Relaxed structures: C2/c Cu6Sn5(001) on P42/nmc ZrO2(100)

1 cell of Cu6Sn5(001) on 2 of ZrO2(100), with [1-10] along [011]; the film is strained by −0.6% and −5.0% in the plane and +2.9% along its normal. The learned potential PET-MAD placed the film on the substrate, for up to three pairs of terminations. DFT then relaxed up to 6 Å on each side of the interface, with the rest of the substrate held and the rest of the film rigid, and the same atoms of each slab alone.

The interface (18 Cu, 44 O, 15 Sn and 22 Zr atoms), relaxed in r2SCAN+rVV10:
99
Lattice="3.5958 5.2012 0 -3.5958 5.2012 0 0 0 48" pbc="T T F"
O -1.799 3.429 7.208
O 1.797 3.428 7.208
O -1.799 6.178 7.153
O 1.797 6.178 7.153
Zr 0 2.107 7.492
Zr 0 7.309 7.492
Zr -1.797 4.759 8.758
Zr 1.799 4.759 8.758
O 0.001 0.749 9.012
O -0.001 3.389 9.045
O 0.001 5.95 9.012
O -0.001 8.59 9.045
O -1.8 4.185 10.822
O 1.796 4.185 10.822
Zr 0.003 2.546 10.979
O -1.797 6.799 10.976
O 1.799 6.799 10.976
Zr 0.003 7.747 10.979
O 0 1.041 12.664
O 0 3.642 12.664
Zr -1.798 5.201 12.664
Zr 1.798 5.201 12.664
O 0 6.242 12.664
O 0 8.843 12.664
Zr 0 2.601 14.461
O -1.798 4.16 14.461
O 1.798 4.16 14.461
O -1.798 6.761 14.461
O 1.798 6.761 14.461
Zr 0 7.802 14.461
O 0 1.041 16.259
O 0 3.642 16.259
Zr -1.798 5.201 16.259
Zr 1.798 5.201 16.259
O 0 6.242 16.259
O 0 8.843 16.259
Zr 0 2.601 18.057
O -1.798 4.16 18.057
O 1.798 4.16 18.057
O -1.798 6.761 18.057
O 1.798 6.761 18.057
Zr 0 7.802 18.057
O 0 1.041 19.855
O 0 3.642 19.855
Zr -1.798 5.201 19.855
Zr 1.798 5.201 19.855
O 0 6.242 19.855
O 0 8.843 19.855
Zr -0.003 2.557 21.588
O -1.831 4.179 21.647
O -1.795 6.773 21.64
O 1.8 6.775 21.594
Zr 0.01 7.783 21.611
O 1.828 4.165 21.676
O -0.062 3.599 23.401
O 0.019 6.176 23.448
O -0.012 0.97 23.466
O 0.069 8.785 23.487
Zr 1.792 5.04 23.583
Zr -1.779 5.055 23.574
Zr 0.032 2.419 25.063
Zr -0.05 7.593 25.12
O 1.747 3.804 25.196
O -1.779 6.5 25.199
O 1.775 6.517 25.256
O -1.693 3.878 25.351
Cu 2.326 5.559 26.954
Sn -2.375 4.614 27.294
Cu -0.947 8.502 27.903
Sn 0.214 2.282 28.233
Cu 1.161 7.368 28.296
Cu -1.032 6.247 28.769
Sn 1.256 4.981 29.341
Cu -1.202 3.98 29.733
Sn -0.028 8.144 30.515
Cu -1.19 1.785 30.722
Sn -2.396 5.893 31.044
Cu 2.342 4.826 31.842
Sn -0.11 3.819 32.188
Cu -1.407 7.746 32.777
Cu -0.052 1.419 33.247
Sn 0.95 6.616 33.248
Cu -1.404 5.498 33.724
Sn -0.116 9.428 34.347
Cu -1.248 3.236 34.665
Sn 1.195 2.194 35.451
Cu 2.362 6.268 35.746
Sn -0.064 5.118 36.027
Cu 2.361 4.095 36.832
Sn 1.227 8.307 37.111
Cu -1.032 7.047 37.745
Sn 0.211 0.732 38.229
Cu 1.189 5.878 38.189
Cu -1.018 4.777 38.615
Sn 1.252 3.437 39.465
Cu -1.307 2.572 39.58
Cu 2.409 5.518 40.452
Sn -0.084 6.636 40.494
Sn -2.445 4.513 40.943

The strained slab of C2/c Cu6Sn5(001) alone (18 Cu and 15 Sn atoms), relaxed in r2SCAN+rVV10:
33
Lattice="3.5958 5.2012 0 -3.5958 5.2012 0 0 0 26.88" pbc="T T F"
Sn -2.164 4.476 6.539
Cu 2.613 5.553 6.609
Cu -0.81 8.484 7.362
Sn 0.381 2.265 7.607
Cu 1.342 7.347 7.735
Cu -0.919 6.193 8.132
Sn 1.331 4.959 8.798
Cu -1.105 3.959 9.148
Sn 0.083 8.124 9.899
Cu -1.102 1.779 10.197
Sn -2.306 5.89 10.418
Cu 2.471 4.792 11.264
Sn 0 3.809 11.595
Cu -1.301 7.726 12.19
Cu 0.054 1.4 12.659
Sn 1.056 6.597 12.661
Cu -1.297 5.478 13.136
Sn -0.009 9.409 13.759
Cu -1.141 3.217 14.077
Sn 1.302 2.174 14.863
Cu 2.469 6.248 15.159
Sn 0.043 5.098 15.439
Cu 2.468 4.076 16.244
Sn 1.334 8.288 16.524
Cu -0.925 7.027 17.157
Sn 0.318 0.712 17.642
Cu 1.295 5.859 17.601
Cu -0.911 4.758 18.027
Sn 1.359 3.418 18.877
Cu -1.2 2.552 18.993
Cu 2.516 5.499 19.864
Sn 0.022 6.617 19.907
Sn -2.338 4.493 20.356

The interface (18 Cu, 44 O, 15 Sn and 22 Zr atoms), relaxed in r2SCAN+rVV10:
99
Lattice="3.5958 5.2012 0 -3.5958 5.2012 0 0 0 48" pbc="T T F"
O -1.799 3.429 7.047
O 1.797 3.428 7.047
O -1.799 6.178 6.992
O 1.797 6.178 6.992
Zr 0 2.107 7.331
Zr 0 7.309 7.331
Zr -1.797 4.759 8.596
Zr 1.799 4.759 8.596
O 0.001 0.749 8.85
O -0.001 3.389 8.884
O 0.001 5.95 8.85
O -0.001 8.59 8.884
O -1.8 4.185 10.66
O 1.796 4.185 10.66
Zr 0.003 2.546 10.818
O -1.797 6.799 10.815
O 1.799 6.799 10.815
Zr 0.003 7.747 10.818
O 0 1.041 12.502
O 0 3.642 12.502
Zr -1.798 5.201 12.502
Zr 1.798 5.201 12.502
O 0 6.242 12.502
O 0 8.843 12.502
Zr 0 2.601 14.3
O -1.798 4.16 14.3
O 1.798 4.16 14.3
O -1.798 6.761 14.3
O 1.798 6.761 14.3
Zr 0 7.802 14.3
O 0 1.041 16.098
O 0 3.642 16.098
Zr -1.798 5.201 16.098
Zr 1.798 5.201 16.098
O 0 6.242 16.098
O 0 8.843 16.098
Zr 0 2.601 17.896
O -1.798 4.16 17.896
O 1.798 4.16 17.896
O -1.798 6.761 17.896
O 1.798 6.761 17.896
Zr 0 7.802 17.896
O 0 1.041 19.694
O 0 3.642 19.694
Zr -1.798 5.201 19.694
Zr 1.798 5.201 19.694
O 0 6.242 19.694
O 0 8.843 19.694
Zr -0.005 2.559 21.427
O 1.796 6.773 21.438
O -1.828 4.183 21.492
O 1.836 4.168 21.512
O -1.798 6.78 21.475
Zr 0.007 7.787 21.453
O -0.038 3.607 23.236
O -0.03 0.972 23.298
O 0.018 6.18 23.285
O 0.068 8.789 23.331
Zr -1.783 5.055 23.435
Zr 1.778 5.06 23.398
Zr -0.006 2.412 24.893
O -1.793 6.53 25.002
Zr -0.068 7.606 24.965
O 1.758 3.849 25.058
O 1.763 6.525 25.133
O -1.664 3.882 25.191
Cu 2.371 5.167 26.602
Sn -2.261 4.258 27.325
Cu -0.875 8.274 27.834
Sn 0.202 1.966 27.914
Cu -1.049 6.062 28.733
Sn 1.401 5.143 28.989
Cu -0.871 3.809 29.657
Cu 1.401 2.738 30.127
Sn 0.409 7.848 30.202
Cu -0.791 1.555 30.555
Sn -2.127 5.493 31.23
Cu 2.577 4.511 31.523
Sn 0.156 3.447 32.332
Cu -1.013 7.517 32.612
Sn 1.425 6.383 32.912
Cu -1.032 5.35 33.695
Sn 0.095 9.565 34.014
Cu -1.188 3.095 34.638
Sn 1.169 1.965 35.11
Cu 0.167 7.17 35.108
Cu 2.411 6.047 35.585
Sn 0.125 4.752 36.199
Cu 2.568 3.784 36.523
Sn 1.405 7.899 37.347
Cu -0.988 6.814 37.581
Sn 0.196 0.462 37.838
Cu -0.963 4.621 38.61
Sn 1.515 3.626 39.096
Cu -0.785 2.391 39.605
Cu -2.142 6.417 39.996
Sn 0.431 6.401 40.126
Cu 2.87 5.333 40.393
Sn -2.194 4.031 41.093

The strained slab of C2/c Cu6Sn5(001) alone (18 Cu and 15 Sn atoms), relaxed in r2SCAN+rVV10:
33
Lattice="3.5958 5.2012 0 -3.5958 5.2012 0 0 0 28" pbc="T T F"
Cu 2.942 5.263 6.922
Sn -1.99 4.1 7.292
Sn 0.385 2.204 7.697
Cu -0.805 8.304 7.848
Cu -1.036 6.079 8.778
Sn 1.455 5.195 8.979
Cu -0.741 3.842 9.699
Cu 1.465 2.739 10.137
Sn 0.507 7.939 10.066
Cu -0.744 1.589 10.594
Sn -2.069 5.524 11.221
Cu 2.667 4.521 11.509
Sn 0.241 3.491 12.326
Cu -0.94 7.547 12.595
Sn 1.499 6.412 12.895
Cu -0.958 5.38 13.678
Sn 0.168 9.595 13.997
Cu -1.114 3.124 14.622
Sn 1.243 1.994 15.093
Cu 0.241 7.2 15.091
Cu 2.485 6.077 15.568
Sn 0.198 4.782 16.183
Cu -0.954 9.015 16.507
Sn 1.479 7.928 17.331
Cu -0.914 6.843 17.564
Sn 0.269 0.491 17.821
Cu -0.889 4.65 18.593
Sn 1.589 3.655 19.08
Cu -0.711 2.42 19.588
Cu -2.069 6.447 19.979
Sn 0.504 6.43 20.109
Cu 2.943 5.362 20.376
Sn -2.12 4.061 21.076

The interface (18 Cu, 44 O, 15 Sn and 22 Zr atoms), relaxed in r2SCAN+rVV10:
99
Lattice="3.5958 5.2012 0 -3.5958 5.2012 0 0 0 48" pbc="T T F"
O -1.799 3.429 7.119
O 1.797 3.428 7.119
O -1.799 6.178 7.064
O 1.797 6.178 7.064
Zr 0 2.107 7.403
Zr 0 7.309 7.403
Zr -1.797 4.759 8.669
Zr 1.799 4.759 8.669
O 0.001 0.749 8.923
O 0.001 5.95 8.923
O -0.001 3.389 8.956
O -0.001 8.59 8.956
O -1.8 4.185 10.733
O 1.796 4.185 10.733
Zr 0.003 2.546 10.89
O -1.797 6.799 10.887
O 1.799 6.799 10.887
Zr 0.003 7.747 10.89
O 0 1.041 12.575
O 0 3.642 12.575
Zr -1.798 5.201 12.575
Zr 1.798 5.201 12.575
O 0 6.242 12.575
O 0 8.843 12.575
Zr 0 2.601 14.373
O -1.798 4.16 14.373
O 1.798 4.16 14.373
O -1.798 6.761 14.373
O 1.798 6.761 14.373
Zr 0 7.802 14.373
O 0 1.041 16.171
O 0 3.642 16.171
Zr -1.798 5.201 16.171
Zr 1.798 5.201 16.171
O 0 6.242 16.171
O 0 8.843 16.171
Zr 0 2.601 17.968
O -1.798 4.16 17.968
O 1.798 4.16 17.968
O -1.798 6.761 17.968
O 1.798 6.761 17.968
Zr 0 7.802 17.968
O 0 1.041 19.766
O 0 3.642 19.766
Zr -1.798 5.201 19.766
Zr 1.798 5.201 19.766
O 0 6.242 19.766
O 0 8.843 19.766
Zr -0.006 2.558 21.492
O -1.8 6.77 21.54
O 1.792 6.793 21.5
Zr -0.004 7.782 21.513
O -1.818 4.175 21.563
O 1.831 4.183 21.592
O -0.013 3.592 23.322
O -0.011 0.947 23.354
O -0.01 6.155 23.367
O 0.04 8.767 23.392
Zr -1.793 5.047 23.468
Zr 1.787 5.026 23.555
Zr -0.033 2.394 24.945
Zr -0.036 7.579 25.018
O 1.769 6.545 25.12
O 1.795 3.793 25.196
O -1.713 3.876 25.224
O -1.817 6.469 25.152
Sn -2.233 4.908 27.132
Cu 2.576 3.907 27.325
Sn 0.151 2.635 27.916
Cu -0.94 6.902 28.416
Sn 1.488 5.922 28.64
Cu -0.827 4.637 29.419
Cu 1.451 3.583 29.92
Sn 0.419 8.635 29.959
Cu -0.799 2.374 30.403
Sn -2.094 6.313 30.957
Cu 2.62 5.316 31.307
Sn 0.187 4.281 32.109
Cu -0.998 8.332 32.385
Sn 1.441 7.191 32.673
Cu -1.016 6.158 33.456
Sn -3.485 5.173 33.775
Cu -1.172 3.903 34.399
Sn 1.185 2.773 34.87
Cu 0.183 7.979 34.869
Cu 2.427 6.856 35.346
Sn 0.119 5.585 35.969
Cu 2.588 4.596 36.275
Sn -2.177 3.51 37.1
Cu -0.972 7.62 37.352
Sn 0.2 1.287 37.627
Cu -1.006 5.434 38.406
Sn 1.44 4.436 38.737
Cu -0.81 3.19 39.394
Cu -2.139 7.244 39.813
Sn 0.494 7.14 39.903
Cu 2.899 6.109 40.17
Cu -0.862 9.046 40.931
Sn -2.05 4.903 41.015

The strained slab of C2/c Cu6Sn5(001) alone (18 Cu and 15 Sn atoms), relaxed in r2SCAN+rVV10:
33
Lattice="3.5958 5.2012 0 -3.5958 5.2012 0 0 0 26.88" pbc="T T F"
Sn -2.228 4.923 6.506
Sn 0.139 2.815 6.97
Cu 2.624 3.931 7.002
Cu -1.098 6.875 7.866
Sn 1.458 6.014 7.963
Cu -0.819 4.671 8.842
Sn 0.408 8.721 9.227
Cu 1.389 3.58 9.264
Cu -0.829 2.398 9.696
Sn -2.149 6.359 10.333
Cu 2.577 5.348 10.63
Sn 0.142 4.32 11.431
Cu -1.036 8.382 11.744
Sn 1.414 7.234 12.016
Cu -1.043 6.202 12.799
Sn -3.512 5.216 13.118
Cu -1.199 3.946 13.742
Sn 1.158 2.817 14.213
Cu 0.156 8.022 14.212
Cu 2.4 6.899 14.688
Sn 0.093 5.628 15.312
Cu 2.562 4.639 15.618
Sn -2.204 3.553 16.443
Cu -0.999 7.663 16.695
Sn 0.174 1.33 16.97
Cu -1.032 5.477 17.748
Sn 1.414 4.479 18.08
Cu -0.837 3.233 18.737
Cu 1.43 2.086 19.155
Sn 0.468 7.184 19.246
Cu 2.872 6.152 19.513
Cu -0.888 9.09 20.273
Sn -2.077 4.946 20.358
